Relaxed surfaces of NaMg3AlTe5 (P213)

Miller indices refer to the conventional cell with roughly a = 10.8 Å. A slab's termination, or an adsorbate's site, needn't be the most stable one. Unless it was free, the lattice is the bulk crystal's, which may come from another functional.

A (110) slab (8 Al, 24 Mg, 8 Na and 40 Te atoms), relaxed in r2SCAN+rVV10 with the first 34 atoms held:
80
Lattice="10.818 0 0 0 15.299 0 0 0 29.7589" pbc="T T F"
Te 6.819 5.784 11.621
Al 3.512 11.474 11.825
Mg 2.097 0.604 11.865
Te 7.68 1.257 12.23
Te 5.776 10.252 12.358
Te 3.406 2.832 12.967
Al 1.897 4.967 12.967
Te 9.915 8.926 12.967
Na 6.634 13.566 12.967
Mg 8.721 6.547 13.571
Mg 10.466 12.963 13.597
Te 2.003 11.474 13.96
Te 0.903 0 14.244
Mg 9.611 1.732 14.201
Te 10.451 4.434 14.189
Te 3.138 6.912 14.224
Mg 1.207 8.883 14.699
Mg 6.616 10.24 15.059
Te 6.312 3.825 15.515
Te 8.547 12.211 15.535
Mg 4.202 2.092 15.558
Te 5.042 14.69 15.57
Te 7.412 7.649 15.799
Mg 5.057 6.161 16.162
Mg 3.312 12.577 16.188
Te 8.815 0.993 16.792
Na 1.225 5.557 16.792
Te 4.506 10.197 16.792
Al 7.306 14.157 16.792
Te 0.367 8.872 17.401
Te 2.271 2.568 17.529
Mg 7.506 3.221 17.894
Al 8.921 7.649 17.934
Te 1.41 13.34 18.138
Te 6.225 11.491 7.808
Te 8.784 4.591 7.935
Te 7.84 15.286 7.95
Te 5.139 7.053 7.99
Mg 7.032 2.598 8.123
Mg 4.45 9.648 8.498
Te 8.98 8.609 8.816
Mg 5.738 13.871 8.95
Te 4.505 2.475 9.077
Mg 3.682 5.019 9.05
Al 7.511 6.477 9.134
Na 1.148 13.331 9.426
Te 0.517 1.11 9.688
Te 2.176 10.282 9.888
Mg 7.62 10.671 10.116
Al 9.049 0.056 10.275
Te 1.457 5.736 10.501
Mg 0.234 8.291 10.596
Na 9.743 3.702 10.787
Te 9.282 12.812 11.052
Te 4.027 13.959 11.113
Na 4.252 7.632 11.417
Mg 5.769 3.187 11.506
Mg 0.36 0.638 18.253
Na 9.661 11.492 18.342
Te 9.436 5.165 18.646
Te 3.873 6.312 18.707
Na 4.334 0.123 18.972
Mg 5.643 10.832 19.163
Te 6.866 13.387 19.258
Al 3.64 3.769 19.484
Mg 2.211 8.453 19.643
Te 7.585 8.842 19.871
Te 5.926 2.715 20.071
Na 6.557 5.792 20.333
Al 2.102 12.647 20.625
Te 9.914 1.35 20.682
Mg 9.091 14.104 20.709
Mg 0.329 5.253 20.809
Te 3.571 10.514 20.942
Mg 9.859 9.475 21.261
Mg 1.623 1.226 21.636
Te 2.431 3.838 21.809
Te 10.548 12.071 21.769
Te 3.375 14.533 21.824
Te 0.816 7.633 21.951

A (210) slab (12 Al, 36 Mg, 12 Na and 60 Te atoms), relaxed in r2SCAN+rVV10 with the first 58 atoms held:
120
Lattice="10.818 0 0 0 24.1898 0 0 0 30.1415" pbc="T T F"
Te 8.547 15.61 11.693
Al 1.897 24.064 11.803
Mg 9.611 20.605 11.951
Te 4.506 13.302 12.248
Te 9.408 7.944 12.428
Te 0.367 11.852 12.406
Mg 3.312 15.751 12.427
Al 8.921 10.524 12.526
Te 5.042 17.951 12.509
Al 3.512 6.409 12.778
Te 10.451 23.171 12.794
Mg 8.721 1.182 12.876
Te 5.776 5.08 12.897
Te 3.999 8.989 12.875
Te 9.915 3.63 13.056
Mg 4.202 20.518 13.352
Al 7.306 17.059 13.5
Te 3.138 1.322 13.611
Te 6.312 22.175 13.859
Mg 2.097 10.598 14.216
Te 8.815 19.084 14.175
Na 9.593 13.966 14.296
Na 6.634 8.032 14.523
Te 1.41 15.858 14.518
Mg 1.207 3.042 14.685
Mg 5.761 13.178 14.669
Te 2.003 5.734 14.803
Te 7.68 11.101 14.769
Mg 10.466 7.26 14.929
Mg 5.057 24.186 15.212
Te 7.412 1.523 15.339
Te 2.271 20.346 15.373
Mg 6.616 4.215 15.456
Mg 0.352 18.269 15.472
Te 6.819 15.589 15.623
Na 1.225 23.415 15.619
Na 4.184 17.481 15.846
Mg 7.506 20.849 15.926
Te 3.406 12.363 15.966
Te 0.903 9.272 16.282
Te 8.547 5.935 16.531
Al 1.897 14.388 16.641
Mg 9.611 10.929 16.789
Te 4.506 3.627 17.086
Te 0.367 2.176 17.244
Mg 3.312 6.075 17.265
Te 5.042 8.275 17.347
Te 9.408 22.458 17.266
Al 8.921 0.848 17.363
Te 10.451 13.495 17.632
Al 3.512 20.922 17.616
Mg 8.721 15.696 17.714
Te 5.776 19.594 17.735
Te 3.999 23.503 17.713
Te 9.915 18.144 17.894
Mg 4.202 10.842 18.19
Al 7.306 7.383 18.338
Te 3.138 15.836 18.449
Te 10.657 21.79 7.175
Te 4.311 22.709 7.235
Te 9.013 17.518 7.591
Te 5.004 3.33 7.81
Mg 3.582 0.923 8.107
Al 9.692 19.809 8.535
Mg 2.081 21.472 8.649
Te 2.959 10.687 8.754
Mg 4.364 5.838 8.933
Te 8.964 4.636 9.002
Te 6.245 7.657 8.974
Al 7.126 2.943 9.205
Na 9.531 23.384 9.526
Mg 5.692 22.645 9.609
Te 1.343 1.325 9.676
Mg 10.543 16.757 9.741
Na 6.778 17.7 9.707
Te 2.106 15.45 9.932
Te 7.607 20.723 10.057
Mg 5.029 9.833 10.264
Te 7.679 11.058 10.3
Mg 2.225 12.74 10.299
Te 0.724 19.327 10.473
Mg 0.243 3.745 10.628
Te 2.175 5.809 10.566
Te 6.884 0.903 10.706
Na 1.266 9.11 10.71
Mg 7.57 6.35 10.971
Mg 6.926 13.499 11.094
Te 3.386 22.058 11.133
Na 4.034 2.99 11.175
Na 9.443 4.267 18.967
Te 8.795 9.388 19.009
Mg 1.517 17.947 19.048
Mg 2.161 0.906 19.171
Te 1.475 6.354 19.435
Na 6.675 22.337 19.431
Mg 5.652 3.511 19.514
Te 7.584 1.448 19.576
Te 6.133 12.119 19.668
Mg 7.634 18.707 19.842
Te 2.27 20.389 19.841
Mg 10.438 21.614 19.877
Te 2.198 10.724 20.085
Te 7.515 15.997 20.209
Na 1.369 13.747 20.434
Mg 5.134 14.69 20.401
Te 6.752 5.932 20.465
Mg 0.283 8.801 20.532
Na 4.122 8.063 20.615
Al 1.717 4.314 20.936
Te 3.555 2.621 21.139
Mg 9.773 1.419 21.209
Te 0.836 23.79 21.168
Te 8.368 20.759 21.388
Mg 7.49 9.975 21.492
Al 4.283 11.638 21.606
Mg 8.991 6.333 22.035
Te 10.413 3.927 22.331
Te 3.604 13.929 22.551
Te 9.72 8.738 22.907
Te 5.248 9.657 22.966

A (210) slab (20 Al, 60 Mg, 20 Na and 100 Te atoms), relaxed in r2SCAN+rVV10 with the first 58 atoms held:
200
Lattice="10.818 0 0 0 24.1898 0 0 0 39.8174" pbc="T T F"
Te 8.547 5.935 16.531
Al 1.897 14.388 16.641
Mg 9.611 10.929 16.789
Te 4.506 3.627 17.086
Te 0.367 2.176 17.244
Mg 3.312 6.075 17.265
Te 5.042 8.275 17.347
Te 9.408 22.458 17.266
Al 8.921 0.848 17.363
Te 10.451 13.495 17.632
Al 3.512 20.922 17.616
Mg 8.721 15.696 17.714
Te 5.776 19.594 17.735
Te 3.999 23.503 17.713
Te 9.915 18.144 17.894
Mg 4.202 10.842 18.19
Al 7.306 7.383 18.338
Te 3.138 15.836 18.449
Te 6.312 12.499 18.697
Te 8.815 9.408 19.013
Mg 2.097 0.922 19.054
Na 9.593 4.29 19.133
Te 1.41 6.182 19.356
Na 6.634 22.546 19.361
Mg 5.761 3.502 19.507
Mg 1.207 17.556 19.523
Te 7.68 1.425 19.607
Te 2.003 20.247 19.641
Mg 10.466 21.774 19.767
Mg 5.057 14.511 20.05
Te 2.271 10.67 20.211
Te 7.412 16.037 20.177
Mg 0.352 8.593 20.31
Mg 6.616 18.729 20.294
Te 6.819 5.913 20.461
Na 1.225 13.739 20.457
Na 4.184 7.805 20.684
Te 3.406 2.687 20.804
Mg 7.506 11.173 20.764
Te 0.903 23.786 21.12
Te 8.547 20.448 21.369
Al 1.897 4.712 21.479
Mg 9.611 1.253 21.627
Te 4.506 18.14 21.924
Te 9.408 12.782 22.104
Te 0.367 16.69 22.082
Mg 3.312 20.589 22.103
Al 8.921 15.362 22.201
Te 5.042 22.789 22.185
Te 10.451 3.82 22.47
Al 3.512 11.246 22.454
Mg 8.721 6.02 22.552
Te 5.776 9.918 22.573
Te 3.999 13.827 22.551
Te 9.915 8.468 22.731
Mg 4.202 1.166 23.028
Al 7.306 21.897 23.176
Te 3.138 6.16 23.287
Te 10.661 21.873 7.229
Te 4.28 22.75 7.31
Te 8.988 17.609 7.552
Te 4.994 3.335 7.91
Mg 3.534 0.952 8.205
Al 9.676 19.878 8.542
Mg 2.065 21.509 8.732
Te 2.98 10.715 8.768
Te 6.269 7.693 8.91
Te 8.988 4.613 8.998
Mg 4.387 5.863 8.996
Al 7.119 2.964 9.306
Na 9.514 23.439 9.581
Te 2.051 15.403 9.727
Mg 10.536 16.81 9.664
Na 6.789 17.744 9.704
Mg 5.66 22.7 9.681
Te 1.326 1.346 9.824
Te 7.584 20.769 10.07
Mg 5.092 9.872 10.218
Te 7.735 11.145 10.198
Mg 2.287 12.732 10.373
Te 0.698 19.357 10.488
Te 2.168 5.868 10.588
Mg 0.227 3.799 10.713
Na 1.308 9.111 10.696
Te 6.898 0.909 10.794
Mg 7.634 6.413 10.889
Mg 6.971 13.542 11.136
Te 3.374 22.083 11.226
Na 3.999 2.989 11.254
Te 8.635 15.653 11.677
Mg 9.552 20.633 11.975
Al 1.878 24.071 11.955
Mg 3.154 15.805 12.178
Te 4.543 13.391 12.287
Te 9.464 7.975 12.383
Al 8.983 10.588 12.397
Te 0.442 11.91 12.51
Te 5.027 17.938 12.48
Te 5.842 5.104 12.754
Al 3.573 6.493 12.761
Te 4.117 9.032 12.875
Te 10.455 23.141 12.934
Mg 8.733 1.134 12.977
Te 9.834 3.636 13.115
Mg 4.277 20.491 13.383
Al 7.304 17.032 13.459
Te 3.121 1.339 13.731
Te 6.352 22.163 13.908
Te 8.901 19.019 14.139
Mg 2.094 10.498 14.235
Na 9.667 13.989 14.299
Na 6.692 8.116 14.49
Te 1.47 15.87 14.512
Mg 1.181 3.1 14.713
Te 7.738 11.154 14.692
Te 2.05 5.759 14.771
Mg 5.743 13.147 14.781
Mg 10.474 7.26 14.901
Mg 5.08 24.158 15.245
Te 7.381 1.547 15.373
Mg 6.589 4.258 15.406
Te 2.283 20.341 15.361
Mg 0.403 18.228 15.52
Te 6.823 15.597 15.613
Na 1.249 23.415 15.71
Na 4.185 17.437 15.803
Mg 7.57 20.778 15.923
Te 3.37 12.333 15.979
Te 0.894 9.227 16.336
Te 6.303 2.868 23.482
Te 8.779 23.952 23.839
Mg 2.161 15.506 23.894
Na 9.594 18.848 24.014
Na 6.658 12.869 24.107
Te 1.414 20.687 24.204
Mg 5.812 18.057 24.298
Mg 1.18 7.837 24.412
Te 1.972 10.548 24.444
Te 7.692 15.944 24.457
Mg 10.489 12.127 24.573
Mg 5.065 4.835 24.916
Te 7.459 6.336 25.047
Mg 0.334 23.138 25.037
Te 2.329 0.941 25.125
Mg 6.59 8.995 25.104
Na 1.283 3.979 25.327
Te 6.879 20.415 25.306
Na 4.258 22.296 25.518
Mg 7.503 1.597 25.583
Te 3.492 17.265 25.678
Te 0.943 14.121 25.909
Te 8.53 10.756 26.087
Mg 9.686 15.794 26.434
Al 1.895 19.253 26.359
Te 4.425 8.459 26.702
Mg 3.324 10.961 26.841
Te 9.526 3.063 26.943
Te 5.046 13.143 26.883
Al 8.982 5.602 27.056
Te 0.433 6.991 27.063
Te 5.851 0.185 27.308
Te 10.436 18.347 27.337
Al 3.574 1.507 27.421
Te 4.055 4.119 27.434
Te 9.952 22.894 27.53
Mg 8.563 20.48 27.639
Mg 4.143 15.652 27.843
Al 7.287 12.213 27.863
Te 3.226 20.632 28.14
Na 9.408 9.106 28.564
Te 8.783 14.202 28.592
Mg 1.562 22.743 28.682
Mg 2.225 5.682 28.929
Te 1.489 11.185 29.023
Na 6.717 2.984 29.121
Mg 5.636 8.296 29.104
Te 7.577 6.227 29.229
Te 6.107 16.927 29.329
Mg 7.696 23.552 29.444
Te 2.326 0.95 29.619
Mg 10.501 2.223 29.6
Te 2.175 15.516 29.747
Te 6.735 10.749 29.994
Mg 0.251 13.585 30.136
Na 1.38 18.54 30.113
Te 7.46 20.882 30.09
Na 4.105 12.846 30.236
Mg 5.127 19.475 30.153
Al 1.71 9.131 30.512
Mg 9.796 6.232 30.821
Te 3.579 7.482 30.819
Te 0.86 4.402 30.907
Te 8.389 1.38 31.05
Mg 7.474 14.775 31.086
Al 4.267 16.406 31.276
Mg 8.943 11.143 31.612
Te 10.403 8.759 31.907
Te 3.579 18.676 32.265
Te 9.689 13.535 32.508
Te 5.252 14.411 32.588

A (311) slab (16 Al, 48 Mg, 16 Na and 80 Te atoms), relaxed in r2SCAN+rVV10 with the first 85 atoms held:
160
Lattice="15.299 0 0 7.6495 25.3704 0 0 0 30.1108" pbc="T T F"
Te 18.515 14.883 11.677
Te 17.258 18.988 11.707
Te 11.474 5 11.761
Mg 5.059 5.541 11.841
Al 15.299 10.843 11.89
Te 12.731 19.906 12.226
Te 17.778 10.397 12.64
Mg 18.021 21.563 12.595
Na 11.474 10.596 12.75
Mg 4.455 1.497 12.804
Te 7.649 15.375 12.85
Te 7.649 5.211 12.877
Mg 7.045 18.036 12.916
Mg 8.752 7.785 13.111
Mg 13.207 22.512 13.133
Te 12.696 0.707 13.192
Al 16.441 4.269 13.204
Al 17.982 16.954 13.204
Mg 14.065 15.092 13.319
Te 14.077 12.291 13.711
Te 11.474 16.101 13.723
Te 1.865 1.819 13.821
Te 3.088 5.934 13.791
Mg 12.078 3.357 13.856
Te 6.373 8.841 13.933
Te 20.401 21.526 13.933
Te 15.908 22.86 13.897
Mg 7.02 11.489 14.073
Na 9.382 0.522 14.228
Mg 13.567 7.595 14.185
Na 17.391 13.208 14.228
Al 11.474 18.675 14.178
Mg 9.138 22.33 14.163
Te 8.995 19.537 14.311
Na 15.299 19.496 14.534
Te 14.306 4.912 14.57
Te 20.116 17.597 14.57
Mg 17.635 8.506 14.7
Te 6.393 1.635 14.859
Te 10.865 7.963 14.939
Te 16.036 16.346 14.863
Te 9.609 12.069 14.968
Te 11.474 23.451 15.022
Mg 20.358 23.992 15.103
Al 7.649 3.924 15.152
Te 5.081 12.987 15.488
Te 10.128 3.478 15.901
Mg 10.372 14.644 15.857
Na 3.825 3.676 16.012
Te 15.299 8.456 16.111
Mg 19.754 19.948 16.065
Te 7.649 23.663 16.138
Mg 14.695 11.117 16.177
Mg 1.103 0.866 16.372
Mg 5.557 15.593 16.394
Al 10.332 10.035 16.466
Te 12.696 19.159 16.454
Al 16.441 22.72 16.466
Mg 6.416 8.173 16.58
Te 6.427 5.372 16.973
Te 3.825 9.182 16.985
Te 17.164 20.27 17.082
Mg 12.078 21.808 17.118
Te 18.387 24.386 17.053
Te 14.022 1.921 17.195
Te 12.751 14.607 17.195
Te 8.258 15.94 17.159
Mg 14.669 4.57 17.335
Mg 5.917 0.676 17.447
Al 3.825 11.756 17.44
Mg 16.787 15.411 17.425
Na 9.742 6.288 17.489
Na 9.382 18.974 17.489
Te 16.645 12.618 17.572
Te 12.467 10.678 17.831
Na 7.649 12.577 17.796
Te 14.306 23.363 17.831
Mg 9.986 1.586 17.962
Te 8.387 9.427 18.125
Te 6.393 20.086 18.121
Te 3.216 1.044 18.201
Te 1.959 5.15 18.23
Te 19.124 16.532 18.284
Mg 12.708 17.073 18.365
Al 7.649 22.375 18.414
Te 12.272 9.562 7.327
Te 7.122 22.324 7.324
Mg 22.34 24.807 8.105
Te 6.112 15.546 8.302
Te 1.94 0.491 8.633
Mg 12.826 11.634 8.844
Te 12.75 1.209 9.027
Al 7.597 17.299 9.351
Te 10.112 17.405 9.366
Te 15.547 11.775 9.458
Na 19.225 17.418 9.603
Mg 12.004 8.48 9.691
Te 4.739 7.359 9.814
Mg 21.417 21.989 9.762
Mg 2.624 2.839 9.872
Te 18.82 22.886 10.259
Mg 16.178 14.223 10.415
Mg 13.265 3.453 10.451
Te 10.815 12.863 10.483
Te 6.279 19.204 10.533
Al 10.332 24.248 10.491
Te 15.84 4.47 10.629
Te 9.358 8.696 10.559
Al 8.902 11.195 10.571
Te 13.981 15.734 10.554
Te 5.124 3.065 10.657
Na 17.182 7.468 10.884
Mg 5.972 14.572 10.86
Al 11.319 0.023 10.957
Na 9.575 20.032 10.964
Te 8.886 0.868 11.107
Te 12.744 24.428 11.127
Te 6.484 11.789 11.167
Mg 14.666 18.201 11.324
Mg 9.228 3.473 11.42
Mg 9.992 15.539 11.384
Na 15.23 0.697 11.479
Mg 4.926 9.366 11.498
Te 8.363 22.983 11.542
Te 14.045 8.536 11.624
Mg 16.967 7.895 18.406
Te 12.734 6.172 18.707
Na 18.996 22.094 19.019
Mg 11.596 12.986 19.062
Te 10.134 22.017 19.208
Te 7.618 1.665 19.291
Te 15.31 16.811 19.397
Mg 17.306 18.679 19.429
Mg 6.757 4.208 19.587
Te 4.981 12.065 19.737
Al 2.766 3.132 19.832
Al 8.766 15.683 19.792
Mg 14.08 1.593 19.889
Al 11.209 4.613 20.049
Mg 5.039 14.768 19.975
Mg 13.279 8.744 20.061
Te 21.639 23.916 20.118
Te 10.635 17.521 20.211
Mg 9.74 8.396 20.434
Te 9.326 13.252 20.394
Te 11.412 2.146 20.489
Na 17.282 11.41 20.497
Te 9 5.725 20.693
Te 15.964 8.733 20.749
Na 9.47 24.946 20.668
Mg 5.906 18.751 20.787
Mg 9.452 19.904 20.855
Te 4.576 4.263 21.247
Na 16.997 5.764 21.447
Te 6.78 16.212 21.432
Te 18.787 20.049 21.397
Te 0.845 2.46 21.47
Mg 21.038 21.723 21.641
Te 11.503 9.741 21.796
Te 7.564 20.098 22.717

A (201) slab (12 Al, 36 Mg, 12 Na and 60 Te atoms), relaxed in r2SCAN+rVV10 with the first 64 atoms held:
120
Lattice="10.818 0 0 0 24.1898 0 0 0 31.2171" pbc="T T F"
Te 10.451 9.431 11.738
Mg 0.352 21.629 11.983
Al 3.512 0.848 12.106
Te 7.412 12.99 12.248
Te 4.506 15.721 12.384
Na 6.634 3.194 12.528
Mg 9.611 6.872 12.603
Te 1.41 19.128 12.667
Na 4.184 21.223 12.755
Te 5.776 24.047 12.998
Mg 5.057 11.693 13.063
Te 0.903 5.242 13.192
Te 6.312 9.272 13.188
Mg 10.466 2.821 13.316
Te 0.367 14.656 13.381
Na 9.593 17.481 13.624
Te 6.819 19.575 13.712
Mg 4.202 7.642 13.776
Na 1.225 11.32 13.851
Te 9.915 22.982 13.995
Te 2.003 1.523 14.131
Al 8.921 13.665 14.273
Mg 5.761 17.074 14.396
Te 5.042 5.083 14.642
Al 1.897 19.226 15.247
Te 8.815 6.989 15.295
Mg 8.721 20.916 15.321
Te 8.547 2.721 15.393
Te 2.271 8.717 15.496
Te 3.999 12.647 15.474
Mg 6.616 0.701 15.565
Mg 7.506 9.452 15.636
Mg 2.097 14.738 15.581
Te 9.408 11.543 15.743
Te 7.68 15.473 15.721
Mg 1.207 23.489 15.652
Te 3.138 21.469 15.824
Mg 3.312 3.274 15.896
Te 3.406 17.201 15.922
Al 7.306 4.964 15.97
Te 10.451 19.106 16.576
Mg 0.352 7.116 16.821
Al 3.512 10.524 16.944
Te 7.412 22.666 17.086
Te 4.506 1.208 17.222
Na 6.634 12.87 17.366
Mg 9.611 16.548 17.441
Te 1.41 4.614 17.505
Na 4.184 6.709 17.593
Te 5.776 9.533 17.836
Mg 5.057 21.369 17.901
Te 0.903 14.918 18.029
Te 6.312 18.948 18.026
Te 0.367 0.143 18.219
Mg 10.466 12.497 18.154
Na 9.593 2.967 18.462
Te 6.819 5.062 18.55
Mg 4.202 17.318 18.614
Na 1.225 20.996 18.689
Te 9.915 8.468 18.833
Te 2.003 11.199 18.969
Al 8.921 23.341 19.111
Mg 5.761 2.56 19.234
Te 5.042 14.759 19.48
Te 7.333 4.076 7.347
Na 8.606 7.088 7.916
Te 6.324 23.949 8.294
Te 0.344 4.974 8.49
Te 7.175 9.74 8.545
Mg 5.765 2.371 8.681
Te 10.034 13.454 8.903
Na 1.092 1.934 9.188
Al 8.867 4.151 9.404
Mg 4.537 22.379 9.469
Te 5.159 19.73 9.875
Mg 8.809 11.336 10.008
Te 9.037 21.416 10.207
Mg 6.352 8.209 10.525
Te 8.788 17.316 10.566
Te 2.21 23.299 10.612
Te 3.911 3.013 10.653
Mg 1.925 5.115 10.702
Mg 7.667 23.785 10.761
Te 9.263 1.952 10.907
Te 3.582 7.43 10.908
Mg 0.852 13.404 10.904
Te 3.155 11.765 10.992
Te 7.605 5.769 11.13
Al 2.063 9.466 11.087
Al 7.543 19.493 11.131
Mg 6.973 15.474 11.151
Mg 3.679 18.101 11.477
Mg 9.088 6.089 19.74
Al 2.134 4.696 20.086
Mg 1.564 8.715 20.066
Al 7.472 14.723 20.13
Te 2.196 18.421 20.087
Te 8.564 12.425 20.225
Mg 6.261 10.786 20.313
Te 8.991 16.76 20.31
Te 3.854 22.238 20.31
Mg 2.258 0.404 20.456
Mg 7.334 19.075 20.515
Te 7.619 0.891 20.605
Te 9.32 21.177 20.564
Te 3.379 6.874 20.651
Mg 0.943 15.981 20.693
Te 3.628 2.774 21.01
Mg 3.4 12.854 21.209
Te 10.568 4.459 21.342
Mg 9.946 1.81 21.748
Al 3.458 20.039 21.813
Na 6.501 22.255 22.029
Te 4.625 10.735 22.314
Mg 0.356 21.819 22.537
Te 1.766 14.449 22.672
Te 5.753 19.215 22.727
Te 0.915 0.241 22.923
Na 3.197 17.102 23.301
Te 1.924 20.113 23.87

A (201) slab (20 Al, 60 Mg, 20 Na and 100 Te atoms), relaxed in r2SCAN+rVV10 with the first 64 atoms held:
200
Lattice="10.818 0 0 0 24.1898 0 0 0 40.893" pbc="T T F"
Te 10.451 19.106 16.576
Mg 0.352 7.116 16.821
Al 3.512 10.524 16.944
Te 7.412 22.666 17.086
Te 4.506 1.208 17.222
Na 6.634 12.87 17.366
Mg 9.611 16.548 17.441
Te 1.41 4.614 17.505
Na 4.184 6.709 17.593
Te 5.776 9.533 17.836
Mg 5.057 21.369 17.901
Te 0.903 14.918 18.029
Te 6.312 18.948 18.026
Te 0.367 0.143 18.219
Mg 10.466 12.497 18.154
Na 9.593 2.967 18.462
Te 6.819 5.062 18.55
Mg 4.202 17.318 18.614
Na 1.225 20.996 18.689
Te 9.915 8.468 18.833
Te 2.003 11.199 18.969
Al 8.921 23.341 19.111
Mg 5.761 2.56 19.234
Te 5.042 14.759 19.48
Al 1.897 4.712 20.085
Te 8.815 16.665 20.133
Mg 8.721 6.402 20.159
Te 8.547 12.397 20.231
Te 2.271 18.393 20.334
Te 3.999 22.323 20.312
Mg 2.097 0.224 20.419
Mg 6.616 10.377 20.403
Mg 1.207 8.975 20.49
Mg 7.506 19.127 20.474
Te 7.68 0.959 20.559
Te 9.408 21.219 20.581
Te 3.138 6.955 20.662
Mg 3.312 12.95 20.734
Te 3.406 2.687 20.76
Al 7.306 14.64 20.808
Te 10.451 4.593 21.413
Mg 0.352 16.792 21.659
Al 3.512 20.2 21.782
Te 7.412 8.153 21.924
Te 4.506 10.883 22.06
Na 6.634 22.546 22.204
Mg 9.611 2.034 22.279
Te 1.41 14.29 22.343
Na 4.184 16.385 22.431
Mg 5.057 6.855 22.739
Te 5.776 19.209 22.674
Te 0.903 0.404 22.867
Te 6.312 4.434 22.864
Mg 10.466 22.172 22.992
Te 0.367 9.818 23.057
Na 9.593 12.643 23.3
Te 6.819 14.737 23.388
Mg 4.202 2.804 23.452
Na 1.225 6.482 23.527
Te 9.915 18.144 23.671
Te 2.003 20.875 23.807
Al 8.921 8.827 23.949
Mg 5.761 12.236 24.072
Te 5.042 0.245 24.317
Te 7.301 4.229 7.418
Na 8.52 7.172 8.005
Te 6.264 24.084 8.25
Te 0.31 5.125 8.567
Mg 5.733 2.49 8.702
Te 7.075 9.765 8.68
Te 9.681 13.708 9.082
Na 1.104 2.055 9.167
Al 8.843 4.273 9.471
Mg 4.539 22.517 9.555
Te 5.182 19.869 9.831
Mg 8.717 11.343 10.095
Te 9.023 21.518 10.114
Te 8.946 17.509 10.532
Te 2.151 23.424 10.583
Mg 7.698 23.895 10.646
Te 3.903 3.145 10.688
Mg 1.934 5.234 10.741
Te 3.542 7.568 10.717
Mg 7.637 15.156 10.716
Mg 6.391 8.317 10.798
Te 9.291 2.057 10.913
Te 3.107 11.935 10.851
Mg 0.745 13.484 10.948
Al 2.063 9.622 11.055
Al 7.545 19.585 11.074
Te 7.667 5.843 11.292
Mg 3.798 18.119 11.396
Te 10.467 9.616 11.804
Te 4.875 15.696 11.847
Mg 0.272 21.688 11.921
Al 3.475 0.948 12.076
Te 7.473 12.807 12.314
Na 6.612 3.189 12.615
Mg 9.768 6.966 12.635
Te 1.558 19.23 12.652
Te 5.783 24.11 12.858
Mg 4.957 11.866 13.007
Na 4.25 21.316 12.96
Mg 10.475 2.965 13.301
Te 1.079 5.383 13.326
Te 5.922 9.285 13.405
Te 0.35 14.618 13.45
Na 9.638 17.55 13.529
Mg 3.848 7.39 13.622
Te 6.809 19.585 13.668
Te 9.861 22.963 13.992
Te 1.959 1.551 14.125
Na 1.183 11.412 14.079
Mg 5.831 16.971 14.119
Al 8.882 13.631 14.329
Te 5.014 5.07 14.692
Te 8.817 7.011 15.297
Al 1.923 19.22 15.254
Mg 8.67 20.88 15.314
Te 8.546 2.736 15.376
Mg 6.601 0.674 15.516
Te 2.231 8.731 15.5
Te 3.985 12.672 15.492
Mg 2.119 14.776 15.615
Mg 1.143 23.495 15.634
Mg 7.502 9.419 15.667
Te 7.647 15.477 15.714
Te 9.358 11.517 15.811
Te 3.509 17.191 15.806
Mg 3.294 3.255 15.911
Te 3.088 21.488 15.905
Al 7.308 4.978 15.966
Al 1.899 14.373 24.927
Mg 8.703 16.097 24.982
Te 8.497 22.053 24.988
Te 8.918 2.161 25.087
Te 3.949 7.835 25.082
Te 2.238 3.875 25.179
Mg 2.093 9.933 25.226
Mg 7.528 4.576 25.278
Mg 6.552 20.047 25.259
Te 9.394 6.68 25.401
Te 7.64 10.621 25.393
Mg 1.192 18.678 25.377
Te 3.137 16.615 25.517
Al 7.332 0.132 25.639
Te 3.408 12.341 25.596
Mg 3.261 22.662 25.579
Te 10.423 14.282 26.201
Al 3.473 5.721 26.564
Mg 0.422 2.381 26.774
Na 6.592 7.94 26.814
Te 7.368 17.8 26.768
Te 4.452 20.579 26.901
Te 1.4 23.957 27.225
Mg 9.257 11.961 27.271
Na 4.229 1.802 27.364
Te 5.759 4.734 27.443
Te 0.513 10.067 27.488
Te 6.488 13.968 27.567
Mg 5.066 16.387 27.592
Mg 10.366 7.486 27.886
Na 9.659 22.226 27.933
Te 0.374 19.432 28.035
Te 6.967 0.122 28.241
Mg 4.359 12.386 28.258
Na 1.203 16.163 28.278
Te 2.064 6.545 28.579
Al 8.884 18.404 28.817
Te 10.284 3.656 29.046
Mg 5.681 21.854 28.972
Te 5.058 9.735 29.089
Mg 9.207 1.233 29.497
Te 2.258 13.509 29.601
Al 7.472 9.729 29.838
Al 2.136 23.957 29.819
Mg 6.154 5.867 29.945
Te 8.516 7.417 30.042
Te 3.882 17.295 29.98
Mg 0.982 11.035 30.095
Mg 2.228 4.196 30.177
Te 8.951 11.784 30.176
Mg 7.343 14.117 30.152
Te 9.312 16.207 30.205
Mg 2.289 19.647 30.247
Te 7.56 20.117 30.31
Te 3.537 1.843 30.361
Mg 3.308 8.009 30.798
Te 3.614 22.024 30.779
Te 10.591 23.673 31.062
Mg 9.948 21.025 31.338
Al 3.434 15.078 31.422
Na 6.513 17.297 31.726
Te 4.272 5.643 31.811
Te 1.666 9.587 32.213
Mg 0.324 16.862 32.191
Te 5.719 14.226 32.326
Te 0.855 19.458 32.643
Na 3.111 12.18 32.888
Te 1.892 15.123 33.475
